Relaxed point defects in LaVO4 (I41/amd)

Each is one defect in a periodic cell, named by the atoms that it adds and removes. Nearby atoms may have rearranged, and its site needn't be the most stable one. Unless it was free, the lattice is the bulk crystal's, which may come from another functional.

V in place of one La atom (La7O32V9, charge +1, atomic moments summing to 0.9 μB), loosely relaxed in HSE06:
48
Lattice="0 7.468 -6.5431 7.468 0 -6.5431 -7.468 0 -6.5431" pbc="T T T"
O -1.279 5.595 -16.764
O 1.318 5.597 -16.751
V 0.025 5.596 -15.603
O -3.712 6.914 -15.007
O 3.546 6.893 -14.925
O 0.042 4.221 -14.644
O 0.037 6.974 -14.647
La 0.007 2.007 -13.955
V -3.754 5.593 -13.889
V 3.473 5.593 -13.852
O 4.842 5.595 -12.859
O -5.108 5.595 -12.817
O -2.496 5.593 -12.805
O 2.115 5.593 -12.614
O 0.015 0.976 -11.711
O 0.12 3.782 -11.651
V 0.521 5.592 -11.644
O 0.121 7.4 -11.649
O -3.771 3.167 -11.157
O 3.789 3.173 -11.182
La -3.741 5.591 -10.671
V 0.029 2.266 -10.63
La 3.83 5.591 -10.572
O -1.232 5.591 -10.058
O 1.371 5.59 -10.033
O -1.287 2.146 -9.579
O 1.316 2.114 -9.549
La -3.724 1.835 -8.989
La 3.744 1.882 -8.987
V -0.033 5.593 -8.882
O 3.757 4.27 -8.462
O -3.921 4.292 -8.381
O -0.061 4.287 -7.818
O -0.061 6.905 -7.826
La 0.008 1.72 -7.409
O -2.404 1.8 -6.825
O 2.425 1.82 -6.813
O -5.044 1.895 -6.813
O 5.066 1.918 -6.822
V -3.722 1.853 -5.725
V 3.747 1.864 -5.724
La 0.008 5.606 -5.701
O 0.014 2.738 -5.166
O -3.768 0.55 -4.614
O 3.791 0.544 -4.638
V 0.027 1.45 -4.085
O -1.288 1.577 -3.033
O 1.315 1.605 -3.005

V in place of one La atom (La7O32V9, atomic moments summing to 1.9 μB), loosely relaxed in HSE06:
48
Lattice="0 7.468 -6.5431 7.468 0 -6.5431 -7.468 0 -6.5431" pbc="T T T"
O -1.308 5.593 -16.743
O 1.3 5.593 -16.722
V -0.005 5.594 -15.584
O -3.709 6.921 -14.995
O 3.559 6.901 -14.938
O 0 4.227 -14.608
O -0.003 6.966 -14.617
La 0.02 1.998 -13.917
V -3.739 5.594 -13.89
V 3.479 5.594 -13.852
O -5.085 5.595 -12.808
O -2.473 5.594 -12.804
O 4.849 5.597 -12.84
O 2.143 5.593 -12.678
O 0.016 0.825 -11.728
O 0.112 3.571 -11.657
V 0.378 5.592 -11.692
O -3.748 3.178 -11.158
O 3.785 3.174 -11.174
V 0.04 2.139 -10.642
La -3.74 5.595 -10.644
La 3.78 5.594 -10.58
O -1.202 5.588 -10.165
O 1.37 5.59 -9.997
O -1.283 2.071 -9.572
O 1.335 2.021 -9.539
La -3.711 1.848 -8.988
La 3.756 1.871 -8.988
V -0.017 5.592 -8.928
O 3.759 4.266 -8.451
O -3.906 4.287 -8.394
O -0.063 4.284 -7.851
O -0.064 6.905 -7.858
La 0.019 1.725 -7.374
O -2.398 1.822 -6.814
O 2.438 1.839 -6.803
O -5.028 1.88 -6.803
O 5.071 1.901 -6.813
V -3.711 1.854 -5.714
V 3.756 1.868 -5.715
La -0.018 5.601 -5.703
O 0.017 2.884 -5.181
O 0.11 0.14 -5.111
O -3.745 0.544 -4.614
O 3.786 0.547 -4.631
V 0.039 1.573 -4.094
O -1.284 1.65 -3.024
O 1.334 1.694 -2.993

V in place of one La atom (La7O32V9, charge -1, atomic moments summing to 2.7 μB), loosely relaxed in HSE06:
48
Lattice="0 7.468 -6.5431 7.468 0 -6.5431 -7.468 0 -6.5431" pbc="T T T"
O -1.344 5.588 -16.723
O 1.281 5.587 -16.7
V -0.035 5.591 -15.572
O -3.736 6.921 -15
O 3.612 6.911 -14.972
O -0.035 4.219 -14.6
O -0.036 6.969 -14.61
La 0.033 1.967 -13.895
V -3.759 5.594 -13.893
V 3.559 5.596 -13.869
O -5.095 5.593 -12.803
O -2.48 5.595 -12.826
O 2.242 5.595 -12.769
O 4.91 5.598 -12.82
O 0.022 0.703 -11.731
V 0.264 5.59 -11.739
O 0.111 3.386 -11.641
O -3.733 3.177 -11.164
O 3.786 3.174 -11.174
V 0.049 2.013 -10.626
La -3.746 5.596 -10.649
La 3.72 5.595 -10.613
O -1.291 5.592 -10.114
O 1.354 5.591 -9.971
O 1.358 1.934 -9.517
O -1.286 1.983 -9.549
La -3.698 1.855 -8.984
La 3.767 1.866 -8.989
V -0.035 5.592 -8.95
O 3.735 4.266 -8.456
O -3.853 4.28 -8.428
O -0.062 4.278 -7.858
O -0.061 6.909 -7.862
La 0.031 1.752 -7.359
O -2.385 1.834 -6.809
O 2.448 1.847 -6.803
O -5.019 1.875 -6.802
O 5.08 1.888 -6.81
V -3.702 1.856 -5.717
V 3.764 1.867 -5.717
La -0.038 5.594 -5.714
O 0.022 3.01 -5.188
O 0.114 0.333 -5.098
O -3.729 0.545 -4.621
O 3.784 0.55 -4.631
V 0.051 1.703 -4.082
O -1.283 1.733 -3.002
O 1.359 1.783 -2.972

V in place of one La atom (La7O32V9, charge -2, atomic moments summing to 1.8 μB), loosely relaxed in HSE06:
48
Lattice="0 7.468 -6.5431 7.468 0 -6.5431 -7.468 0 -6.5431" pbc="T T T"
O -1.352 5.601 -16.73
O 1.301 5.597 -16.707
V -0.029 5.601 -15.599
O -3.722 6.936 -15.014
O 3.623 6.925 -14.995
O -0.036 4.215 -14.633
O -0.034 6.989 -14.638
La 0.022 1.904 -13.927
V -3.728 5.599 -13.917
V 3.55 5.6 -13.898
O -2.425 5.599 -12.874
O -5.036 5.6 -12.807
O 2.218 5.599 -12.824
O 4.878 5.601 -12.829
V 0.218 5.598 -11.755
O 0.013 0.721 -11.719
O 0.094 3.396 -11.681
O -3.741 3.184 -11.185
O 3.779 3.176 -11.192
La -3.654 5.599 -10.654
V 0.038 2.045 -10.643
La 3.651 5.6 -10.625
O -1.308 5.598 -10.216
O 1.372 5.601 -10.064
O -1.306 2.022 -9.567
O 1.357 1.973 -9.538
La -3.708 1.863 -9.006
La 3.76 1.867 -9.006
V -0.045 5.601 -8.955
O -3.843 4.273 -8.45
O 3.747 4.261 -8.47
O -0.056 4.262 -7.766
O -0.051 6.938 -7.767
La 0.021 1.83 -7.384
O -2.397 1.835 -6.824
O -5.025 1.881 -6.819
O 2.443 1.852 -6.819
O 5.071 1.894 -6.824
La -0.031 5.6 -5.75
V -3.711 1.86 -5.733
V 3.757 1.871 -5.732
O 0.011 3.01 -5.175
O 0.097 0.334 -5.137
O -3.739 0.548 -4.642
O 3.778 0.555 -4.648
V 0.038 1.684 -4.099
O -1.305 1.707 -3.022
O 1.358 1.76 -2.996

One interstitial V atom (La8O32V9, charge +3, atomic moments summing to 1.8 μB), loosely relaxed in r2SCAN:
49
Lattice="0 7.468 -6.5431 7.468 0 -6.5431 -7.468 0 -6.5431" pbc="T T T"
O -1.327 5.479 -16.661
O 1.351 5.838 -16.694
V -0.041 5.571 -15.557
O 3.593 6.945 -15.127
O -3.753 6.973 -14.967
O 0.07 4.252 -14.505
O -0.146 6.911 -14.52
La 0.013 1.808 -13.964
V 3.683 5.665 -13.952
V -3.818 5.681 -13.851
O 5.019 5.723 -12.867
O -2.427 5.593 -12.838
O 2.376 5.632 -12.849
O -5.093 5.835 -12.656
La 0.011 5.636 -12.3
O -0.112 3.221 -11.757
O 0.102 0.49 -11.656
O -3.765 3.124 -11.147
O 3.86 3.215 -11.133
V 1.746 0.113 -10.726
V -0.124 1.972 -10.648
La -3.511 5.388 -10.631
La 3.716 5.629 -10.632
O -1.246 5.604 -10.125
O 1.363 5.573 -10.139
O 1.374 1.712 -9.686
O -1.358 1.968 -9.52
La -3.775 1.859 -8.961
V 0.073 5.566 -9.026
La 3.869 1.984 -8.879
O -3.721 4.278 -8.434
O 3.573 4.33 -8.372
O 0.055 4.196 -7.969
O 0.057 6.868 -7.904
La 0.056 1.833 -7.324
O -2.383 1.828 -6.759
O 2.446 1.801 -6.829
O 5.114 1.823 -6.75
O -5.05 2.001 -6.719
La -0.125 5.444 -5.843
V 3.742 1.8 -5.696
V -3.694 1.932 -5.698
O 0.03 0.526 -5.205
O 0.054 3.151 -5.195
O -3.93 0.531 -4.568
O 3.754 0.512 -4.582
V 0.033 1.829 -4.093
O -1.295 1.825 -2.995
O 1.333 1.824 -2.977

One interstitial V atom (La8O32V9, charge +1, atomic moments summing to 1.8 μB), loosely relaxed in r2SCAN:
49
Lattice="0 7.468 -6.5431 7.468 0 -6.5431 -7.468 0 -6.5431" pbc="T T T"
O 1.355 6.049 -16.758
O -1.3 5.515 -16.647
V 0.052 5.685 -15.607
O -3.636 6.925 -14.996
O 3.763 6.873 -14.967
O 0.242 4.312 -14.608
O -0.14 6.919 -14.443
La -0.02 1.853 -13.98
V 3.688 5.558 -13.875
V -3.806 5.674 -13.841
O -2.449 5.509 -12.808
O 5.015 5.511 -12.785
O 2.379 5.623 -12.778
O -5.09 6.021 -12.677
La -0.005 5.581 -12.318
O -0.105 0.471 -11.883
O -0.077 3.206 -11.891
V 1.857 0.283 -11.409
O -3.79 3.142 -11.162
O 3.857 3.189 -11.093
V -0.159 1.921 -10.726
La -3.614 5.469 -10.56
La 3.733 5.586 -10.602
O -1.289 5.496 -10.129
O 1.355 5.597 -10.144
O 1.431 1.616 -9.841
O -1.349 1.84 -9.444
La -3.71 1.82 -8.987
V 0.046 5.552 -9.044
La 3.74 1.866 -8.94
O -3.828 4.213 -8.421
O 3.488 4.31 -8.317
O -0.019 6.873 -7.964
O 0.09 4.215 -7.95
La 0.008 1.818 -7.382
O -2.408 1.879 -6.853
O 2.402 1.764 -6.824
O 5.043 1.877 -6.815
O -5.149 1.623 -6.423
La -0.127 5.501 -5.813
V 3.72 1.816 -5.719
V -3.598 1.862 -5.622
O -0.034 0.511 -5.195
O 0.089 3.162 -5.199
O 3.789 0.504 -4.619
O -3.594 0.478 -4.493
V 0.03 1.832 -4.104
O 1.351 1.771 -2.992
O -1.307 1.89 -3.02

One interstitial V atom (La8O32V9, charge -1, atomic moments summing to 1.8 μB), loosely relaxed in r2SCAN:
49
Lattice="0 7.468 -6.5431 7.468 0 -6.5431 -7.468 0 -6.5431" pbc="T T T"
O 1.361 6.034 -16.763
O -1.3 5.528 -16.671
V 0.057 5.683 -15.585
O -3.635 6.937 -15.02
O 3.766 6.894 -14.926
O 0.198 4.307 -14.534
O -0.082 6.938 -14.385
La 0.007 1.896 -13.932
V 3.69 5.564 -13.856
V -3.789 5.688 -13.832
O -2.437 5.536 -12.759
O 5.03 5.495 -12.782
O 2.389 5.632 -12.747
O -5.092 6.027 -12.67
La -0.014 5.587 -12.315
O -0.14 0.483 -11.877
O -0.081 3.23 -11.852
V 1.862 0.321 -11.435
O -3.808 3.174 -11.143
O 3.797 3.228 -11.014
V -0.164 1.919 -10.711
La -3.64 5.534 -10.553
La 3.761 5.586 -10.566
O -1.299 5.503 -10.096
O 1.35 5.626 -10.121
O 1.419 1.636 -9.822
O -1.364 1.851 -9.441
V 0.041 5.566 -9.02
La -3.724 1.821 -8.947
La 3.721 1.881 -8.94
O -3.841 4.228 -8.408
O 3.53 4.31 -8.318
O 0.1 4.23 -7.926
O -0.033 6.896 -7.95
La -0.016 1.81 -7.386
O -2.38 1.85 -6.887
O 2.384 1.786 -6.807
O 5.036 1.907 -6.798
O -5.163 1.631 -6.508
La -0.101 5.535 -5.772
V 3.711 1.845 -5.702
V -3.579 1.922 -5.617
O -0.052 0.519 -5.172
O 0.07 3.173 -5.193
O 3.778 0.521 -4.608
O -3.604 0.479 -4.455
V 0.016 1.848 -4.089
O 1.342 1.789 -2.983
O -1.31 1.913 -2.993

One interstitial V atom (La8O32V9, charge +5), loosely relaxed in r2SCAN:
49
Lattice="0 7.468 -6.5431 7.468 0 -6.5431 -7.468 0 -6.5431" pbc="T T T"
O 1.466 6.307 -16.803
O -1.218 5.625 -16.663
V 0.084 5.76 -15.597
O 3.752 6.898 -14.998
O -3.582 6.994 -14.98
O 0.236 4.386 -14.632
O -0.15 6.987 -14.471
La -0.068 1.901 -14.038
V 3.643 5.607 -13.879
V -3.811 5.767 -13.853
O -2.508 5.633 -12.786
O 4.956 5.567 -12.763
O 2.346 5.677 -12.781
O -5.195 6.304 -12.647
La 0.016 5.653 -12.31
O 0.086 0.48 -11.843
O -0.127 3.208 -11.807
V 1.87 0.102 -11.455
O -3.822 3.175 -11.167
O 3.857 3.212 -11.099
V -0.102 1.927 -10.733
La 3.732 5.666 -10.603
La -3.45 5.396 -10.463
O -1.209 5.56 -10.147
O 1.4 5.668 -10.132
O 1.461 1.599 -10.034
O -1.279 1.957 -9.538
La -3.769 1.871 -9.047
V 0.105 5.599 -9.031
La 3.798 1.907 -8.865
O -3.844 4.226 -8.386
O 3.508 4.394 -8.277
O 0.12 4.221 -7.979
O -0.006 6.89 -7.913
La 0.032 1.864 -7.319
O 2.416 1.803 -6.86
O 5.07 1.893 -6.79
O -2.458 1.958 -6.822
O -5.201 1.595 -6.321
La -0.278 5.39 -5.897
V 3.714 1.849 -5.725
V -3.635 1.93 -5.629
O -0.047 0.546 -5.215
O 0.079 3.169 -5.205
O 3.785 0.558 -4.608
O -3.818 0.484 -4.517
V 0.018 1.842 -4.105
O 1.312 1.8 -2.964
O -1.337 1.886 -3.036

One interstitial V atom (La8O32V9, atomic moments summing to 0.9 μB), loosely relaxed in r2SCAN:
49
Lattice="0 7.468 -6.5431 7.468 0 -6.5431 -7.468 0 -6.5431" pbc="T T T"
O 1.353 6.031 -16.742
O -1.296 5.516 -16.63
V 0.061 5.688 -15.59
O -3.621 6.93 -14.99
O 3.768 6.891 -14.926
O 0.247 4.319 -14.585
O -0.12 6.931 -14.429
La 0.011 1.871 -13.934
V 3.692 5.565 -13.854
V -3.794 5.689 -13.824
O -2.436 5.522 -12.785
O 5.024 5.501 -12.769
O 2.384 5.631 -12.752
O -5.088 6.032 -12.674
La -0.003 5.588 -12.304
O -0.143 0.479 -11.869
O -0.083 3.231 -11.872
V 1.863 0.327 -11.437
O -3.81 3.174 -11.15
O 3.804 3.229 -11.002
V -0.166 1.926 -10.718
La 3.741 5.582 -10.57
La -3.624 5.533 -10.545
O -1.29 5.508 -10.105
O 1.351 5.629 -10.122
O 1.411 1.637 -9.826
O -1.363 1.865 -9.448
V 0.043 5.568 -9.02
La -3.719 1.831 -8.941
La 3.718 1.868 -8.941
O -3.832 4.233 -8.406
O 3.49 4.317 -8.283
O 0.095 4.235 -7.926
O -0.031 6.892 -7.946
La -0.022 1.835 -7.39
O -2.374 1.861 -6.885
O 2.383 1.775 -6.799
O 5.033 1.899 -6.794
O -5.156 1.625 -6.504
La -0.109 5.533 -5.783
V 3.709 1.841 -5.699
V -3.572 1.927 -5.614
O -0.055 0.521 -5.181
O 0.069 3.177 -5.186
O 3.782 0.52 -4.604
O -3.607 0.475 -4.458
V 0.017 1.846 -4.091
O 1.344 1.778 -2.991
O -1.306 1.91 -2.997

One interstitial V atom (La8O32V9, charge +2, atomic moments summing to 2.7 μB), loosely relaxed in r2SCAN:
49
Lattice="0 7.468 -6.5431 7.468 0 -6.5431 -7.468 0 -6.5431" pbc="T T T"
O 1.356 6.052 -16.753
O -1.286 5.512 -16.627
V 0.061 5.691 -15.588
O 3.768 6.89 -14.958
O -3.603 6.952 -14.973
O 0.248 4.328 -14.568
O -0.131 6.945 -14.442
La -0.049 1.878 -13.972
V 3.691 5.579 -13.856
V -3.791 5.696 -13.828
O -2.44 5.52 -12.793
O 5.017 5.527 -12.761
O 2.382 5.649 -12.76
O -5.089 6.056 -12.667
La -0.003 5.605 -12.286
O -0.135 0.498 -11.825
O -0.121 3.193 -11.795
V 1.866 0.254 -11.438
O -3.835 3.155 -11.147
O 3.838 3.201 -11.085
V -0.134 1.885 -10.712
La 3.732 5.613 -10.575
La -3.595 5.468 -10.544
O -1.281 5.522 -10.105
O 1.354 5.633 -10.114
O 1.398 1.638 -9.89
O -1.332 1.918 -9.497
La -3.75 1.843 -8.978
V 0.047 5.572 -9.013
La 3.764 1.887 -8.909
O -3.831 4.229 -8.398
O 3.494 4.33 -8.3
O 0.098 4.218 -7.934
O -0.028 6.889 -7.919
La 0.007 1.842 -7.354
O 2.397 1.77 -6.825
O -2.412 1.923 -6.834
O 5.038 1.898 -6.789
O -5.146 1.641 -6.44
La -0.127 5.462 -5.803
V 3.704 1.831 -5.699
V -3.611 1.89 -5.621
O -0.051 0.525 -5.185
O 0.088 3.151 -5.186
O 3.777 0.525 -4.596
O -3.606 0.503 -4.505
V 0.021 1.832 -4.082
O 1.33 1.774 -2.96
O -1.319 1.904 -3

One interstitial V atom (La8O32V9, charge +4, atomic moments summing to 0.9 μB), loosely relaxed in r2SCAN:
49
Lattice="0 7.468 -6.5431 7.468 0 -6.5431 -7.468 0 -6.5431" pbc="T T T"
O 1.406 6.212 -16.827
O -1.253 5.596 -16.659
V 0.079 5.755 -15.618
O 3.767 6.905 -14.995
O -3.589 6.992 -14.975
O 0.257 4.384 -14.636
O -0.144 6.987 -14.478
La -0.053 1.914 -14.028
V 3.671 5.61 -13.877
V -3.808 5.76 -13.834
O -2.478 5.602 -12.792
O 4.983 5.567 -12.762
O 2.367 5.679 -12.783
O -5.137 6.214 -12.625
La 0.014 5.655 -12.324
O 0.046 0.518 -11.834
O -0.106 3.223 -11.804
V 1.867 0.147 -11.457
O -3.818 3.166 -11.164
O 3.84 3.224 -11.104
V -0.104 1.938 -10.722
La 3.729 5.659 -10.59
La -3.511 5.414 -10.499
O -1.241 5.563 -10.148
O 1.375 5.671 -10.129
O 1.433 1.61 -9.976
O -1.299 1.967 -9.537
La -3.769 1.863 -9.029
V 0.072 5.605 -9.033
La 3.789 1.916 -8.88
O -3.828 4.233 -8.391
O 3.485 4.387 -8.272
O 0.099 4.231 -7.972
O -0.024 6.9 -7.915
La 0.034 1.857 -7.333
O 2.416 1.797 -6.853
O 5.069 1.898 -6.794
O -2.435 1.965 -6.827
O -5.167 1.606 -6.384
La -0.219 5.412 -5.86
V 3.717 1.844 -5.723
V -3.628 1.938 -5.641
O -0.049 0.546 -5.213
O 0.08 3.163 -5.206
O 3.787 0.552 -4.607
O -3.779 0.518 -4.527
V 0.018 1.842 -4.101
O 1.318 1.796 -2.97
O -1.334 1.895 -3.029

One interstitial V atom (La8O32V9, charge +5), loosely relaxed in HSE06:
49
Lattice="0 7.468 -6.5431 7.468 0 -6.5431 -7.468 0 -6.5431" pbc="T T T"
O 1.465 6.322 -16.807
O -1.21 5.629 -16.651
V 0.076 5.765 -15.589
O 3.756 6.877 -14.984
O -3.582 6.988 -14.983
O 0.233 4.406 -14.635
O -0.146 6.982 -14.468
La -0.065 1.889 -14.042
V 3.642 5.595 -13.877
V -3.801 5.769 -13.863
O -2.515 5.635 -12.8
O 4.943 5.554 -12.76
O 2.351 5.671 -12.788
O -5.193 6.32 -12.645
La 0.021 5.656 -12.297
O 0.112 0.48 -11.85
O -0.117 3.195 -11.798
V 1.871 0.077 -11.457
O -3.807 3.174 -11.167
O 3.851 3.2 -11.11
V -0.085 1.923 -10.732
La 3.722 5.664 -10.611
La -3.44 5.402 -10.461
O -1.201 5.55 -10.148
O 1.392 5.663 -10.122
O 1.459 1.602 -10.031
O -1.256 1.95 -9.553
La -3.77 1.875 -9.055
V 0.101 5.591 -9.033
La 3.796 1.892 -8.866
O -3.841 4.231 -8.387
O 3.514 4.41 -8.274
O 0.113 4.228 -7.977
O -0.015 6.873 -7.925
La 0.033 1.871 -7.311
O 2.432 1.811 -6.85
O 5.064 1.899 -6.79
O -2.479 1.952 -6.811
O -5.196 1.601 -6.326
La -0.287 5.395 -5.902
V 3.723 1.858 -5.721
V -3.648 1.927 -5.63
O -0.054 0.563 -5.207
O 0.066 3.167 -5.202
O 3.791 0.572 -4.614
O -3.841 0.483 -4.513
V 0.009 1.853 -4.103
O 1.299 1.81 -2.973
O -1.333 1.893 -3.035

One interstitial V atom (La8O32V9, charge +4, atomic moments summing to 0.9 μB), loosely relaxed in HSE06:
49
Lattice="0 7.468 -6.5431 7.468 0 -6.5431 -7.468 0 -6.5431" pbc="T T T"
O 1.404 6.204 -16.83
O -1.239 5.599 -16.651
V 0.08 5.76 -15.615
O 3.765 6.883 -14.977
O -3.599 6.99 -14.969
O 0.251 4.399 -14.642
O -0.132 6.987 -14.483
La -0.058 1.9 -14.032
V 3.667 5.596 -13.867
V -3.808 5.763 -13.836
O -2.489 5.603 -12.801
O 4.975 5.558 -12.761
O 2.371 5.672 -12.782
O -5.134 6.207 -12.621
La 0.016 5.659 -12.318
O 0.073 0.517 -11.842
O -0.101 3.209 -11.8
V 1.869 0.141 -11.456
O -3.809 3.165 -11.16
O 3.837 3.211 -11.109
V -0.092 1.933 -10.728
La 3.724 5.662 -10.591
La -3.505 5.417 -10.494
O -1.235 5.557 -10.147
O 1.369 5.667 -10.126
O 1.43 1.621 -9.979
O -1.28 1.964 -9.557
La -3.765 1.865 -9.036
V 0.073 5.595 -9.04
La 3.791 1.902 -8.876
O -3.824 4.236 -8.387
O 3.489 4.402 -8.265
O 0.096 4.234 -7.978
O -0.024 6.882 -7.932
La 0.032 1.862 -7.33
O 2.432 1.805 -6.843
O 5.062 1.909 -6.792
O -2.453 1.963 -6.808
O -5.163 1.618 -6.383
La -0.223 5.413 -5.87
V 3.726 1.857 -5.716
V -3.639 1.934 -5.636
O -0.052 0.563 -5.207
O 0.072 3.161 -5.208
O 3.79 0.567 -4.613
O -3.803 0.518 -4.522
V 0.008 1.854 -4.106
O 1.301 1.804 -2.979
O -1.328 1.906 -3.031

One interstitial V atom (La8O32V9, charge +3, atomic moments summing to 1.9 μB), loosely relaxed in HSE06:
49
Lattice="0 7.468 -6.5431 7.468 0 -6.5431 -7.468 0 -6.5431" pbc="T T T"
O 1.396 6.112 -16.769
O -1.245 5.549 -16.636
V 0.075 5.71 -15.595
O 3.771 6.874 -14.967
O -3.624 6.956 -14.947
O 0.245 4.354 -14.601
O -0.131 6.943 -14.459
La -0.065 1.875 -13.994
V 3.689 5.583 -13.863
V -3.803 5.711 -13.81
O -2.461 5.556 -12.787
O 2.387 5.646 -12.779
O 4.998 5.555 -12.757
O -5.109 6.051 -12.627
La 0.021 5.618 -12.298
O -0.017 0.527 -11.831
O -0.116 3.191 -11.771
V 1.844 0.13 -11.407
O -3.819 3.139 -11.139
O 3.824 3.203 -11.099
V -0.127 1.904 -10.696
La 3.735 5.63 -10.574
La -3.526 5.408 -10.512
O -1.24 5.545 -10.123
O 1.371 5.617 -10.113
O 1.366 1.637 -9.88
O -1.333 1.917 -9.531
La -3.782 1.834 -8.991
V 0.072 5.567 -9.025
La 3.772 1.897 -8.884
O -3.802 4.222 -8.381
O 3.511 4.36 -8.275
O 0.078 4.208 -7.96
O -0.003 6.858 -7.92
La 0.02 1.829 -7.335
O 2.415 1.785 -6.821
O -2.425 1.933 -6.798
O 5.042 1.884 -6.776
O -5.135 1.639 -6.438
La -0.178 5.399 -5.845
V 3.71 1.829 -5.696
V -3.635 1.913 -5.633
O -0.044 0.526 -5.185
O 0.056 3.127 -5.189
O 3.766 0.534 -4.598
O -3.738 0.533 -4.519
V 0.002 1.821 -4.085
O 1.297 1.783 -2.962
O -1.331 1.871 -3.008

One interstitial V atom (La8O32V9, charge +2, atomic moments summing to 2.7 μB), loosely relaxed in HSE06:
49
Lattice="0 7.468 -6.5431 7.468 0 -6.5431 -7.468 0 -6.5431" pbc="T T T"
O 1.346 6.023 -16.747
O -1.281 5.518 -16.624
V 0.055 5.69 -15.587
O -3.615 6.949 -14.965
O 3.769 6.879 -14.952
O 0.223 4.34 -14.569
O -0.12 6.945 -14.453
La -0.049 1.877 -13.966
V 3.692 5.574 -13.861
V -3.789 5.694 -13.829
O -2.451 5.524 -12.794
O 5.007 5.525 -12.769
O 2.392 5.64 -12.768
O -5.078 6.024 -12.669
La 0.004 5.612 -12.296
O -0.141 0.509 -11.812
O -0.104 3.178 -11.777
V 1.864 0.235 -11.437
O -3.821 3.153 -11.155
O 3.828 3.183 -11.097
V -0.123 1.876 -10.706
La 3.733 5.616 -10.577
La -3.598 5.473 -10.533
O -1.272 5.524 -10.104
O 1.344 5.631 -10.109
O 1.386 1.645 -9.884
O -1.32 1.922 -9.509
La -3.75 1.842 -8.995
V 0.045 5.571 -9.014
La 3.776 1.881 -8.908
O -3.821 4.232 -8.397
O 3.515 4.342 -8.302
O 0.086 4.229 -7.934
O -0.031 6.877 -7.923
La 0.004 1.84 -7.336
O 2.41 1.784 -6.827
O -2.425 1.926 -6.822
O 5.035 1.907 -6.793
O -5.129 1.645 -6.445
La -0.133 5.467 -5.798
V 3.71 1.844 -5.709
V -3.621 1.879 -5.624
O -0.052 0.538 -5.174
O 0.076 3.147 -5.179
O 3.779 0.543 -4.613
O -3.601 0.513 -4.517
V 0.014 1.839 -4.08
O 1.314 1.783 -2.962
O -1.309 1.906 -2.994

One interstitial V atom (La8O32V9, charge +1, atomic moments summing to 1.8 μB), loosely relaxed in HSE06:
49
Lattice="0 7.468 -6.5431 7.468 0 -6.5431 -7.468 0 -6.5431" pbc="T T T"
O 1.354 6.016 -16.76
O -1.288 5.525 -16.647
V 0.055 5.685 -15.612
O -3.634 6.923 -14.987
O 3.769 6.855 -14.961
O 0.234 4.326 -14.621
O -0.122 6.914 -14.453
La -0.034 1.852 -13.966
V 3.694 5.549 -13.877
V -3.797 5.674 -13.845
O -2.456 5.511 -12.813
O 5.008 5.502 -12.786
O 2.396 5.615 -12.783
O -5.076 6.002 -12.687
La 0.001 5.571 -12.324
O -0.082 0.484 -11.879
O -0.069 3.202 -11.905
V 1.872 0.279 -11.412
O -3.787 3.138 -11.169
O 3.836 3.174 -11.1
V -0.164 1.938 -10.719
La -3.612 5.466 -10.556
La 3.733 5.59 -10.593
O -1.282 5.489 -10.128
O 1.345 5.596 -10.134
O 1.422 1.61 -9.837
O -1.345 1.872 -9.434
La -3.702 1.822 -9
V 0.041 5.548 -9.043
La 3.719 1.857 -8.93
O -3.818 4.214 -8.417
O 3.505 4.32 -8.315
O -0.029 6.862 -7.972
O 0.085 4.226 -7.949
La 0.005 1.82 -7.386
O 2.405 1.77 -6.814
O -2.421 1.88 -6.827
O 5.026 1.874 -6.812
O -5.124 1.623 -6.449
La -0.124 5.514 -5.813
V 3.717 1.819 -5.718
V -3.612 1.856 -5.618
O -0.043 0.527 -5.186
O 0.071 3.157 -5.194
O 3.786 0.512 -4.627
O -3.58 0.485 -4.499
V 0.019 1.84 -4.099
O 1.332 1.781 -2.994
O -1.308 1.895 -3.018

One interstitial V atom (La8O32V9, atomic moments summing to 0.8 μB), loosely relaxed in HSE06:
49
Lattice="0 7.468 -6.5431 7.468 0 -6.5431 -7.468 0 -6.5431" pbc="T T T"
O 1.346 5.994 -16.732
O -1.29 5.536 -16.626
V 0.054 5.687 -15.59
O -3.631 6.917 -14.983
O 3.773 6.873 -14.92
O 0.231 4.333 -14.594
O -0.11 6.92 -14.434
La 0.027 1.865 -13.944
V 3.693 5.56 -13.854
V -3.792 5.685 -13.826
O -2.448 5.534 -12.79
O 5.013 5.495 -12.769
O 2.393 5.622 -12.76
O -5.083 5.991 -12.683
La -0.001 5.582 -12.309
O -0.129 0.498 -11.876
O -0.059 3.227 -11.893
V 1.865 0.313 -11.437
O -3.79 3.174 -11.157
O 3.786 3.225 -10.984
V -0.179 1.946 -10.711
La 3.734 5.58 -10.568
La -3.624 5.539 -10.546
O -1.281 5.497 -10.105
O 1.34 5.619 -10.115
O 1.384 1.621 -9.802
O -1.364 1.886 -9.434
V 0.04 5.562 -9.021
La -3.719 1.829 -8.949
La 3.704 1.862 -8.933
O -3.826 4.242 -8.404
O 3.502 4.33 -8.278
O -0.038 6.874 -7.953
O 0.09 4.245 -7.928
La -0.023 1.829 -7.378
O -2.377 1.886 -6.895
O 2.393 1.791 -6.787
O 5.028 1.901 -6.79
O -5.126 1.619 -6.525
La -0.114 5.538 -5.781
V 3.716 1.848 -5.701
V -3.561 1.946 -5.619
O -0.054 0.529 -5.169
O 0.053 3.174 -5.176
O 3.785 0.531 -4.616
O -3.61 0.496 -4.456
V 0.013 1.849 -4.087
O 1.337 1.791 -3.001
O -1.299 1.903 -2.998
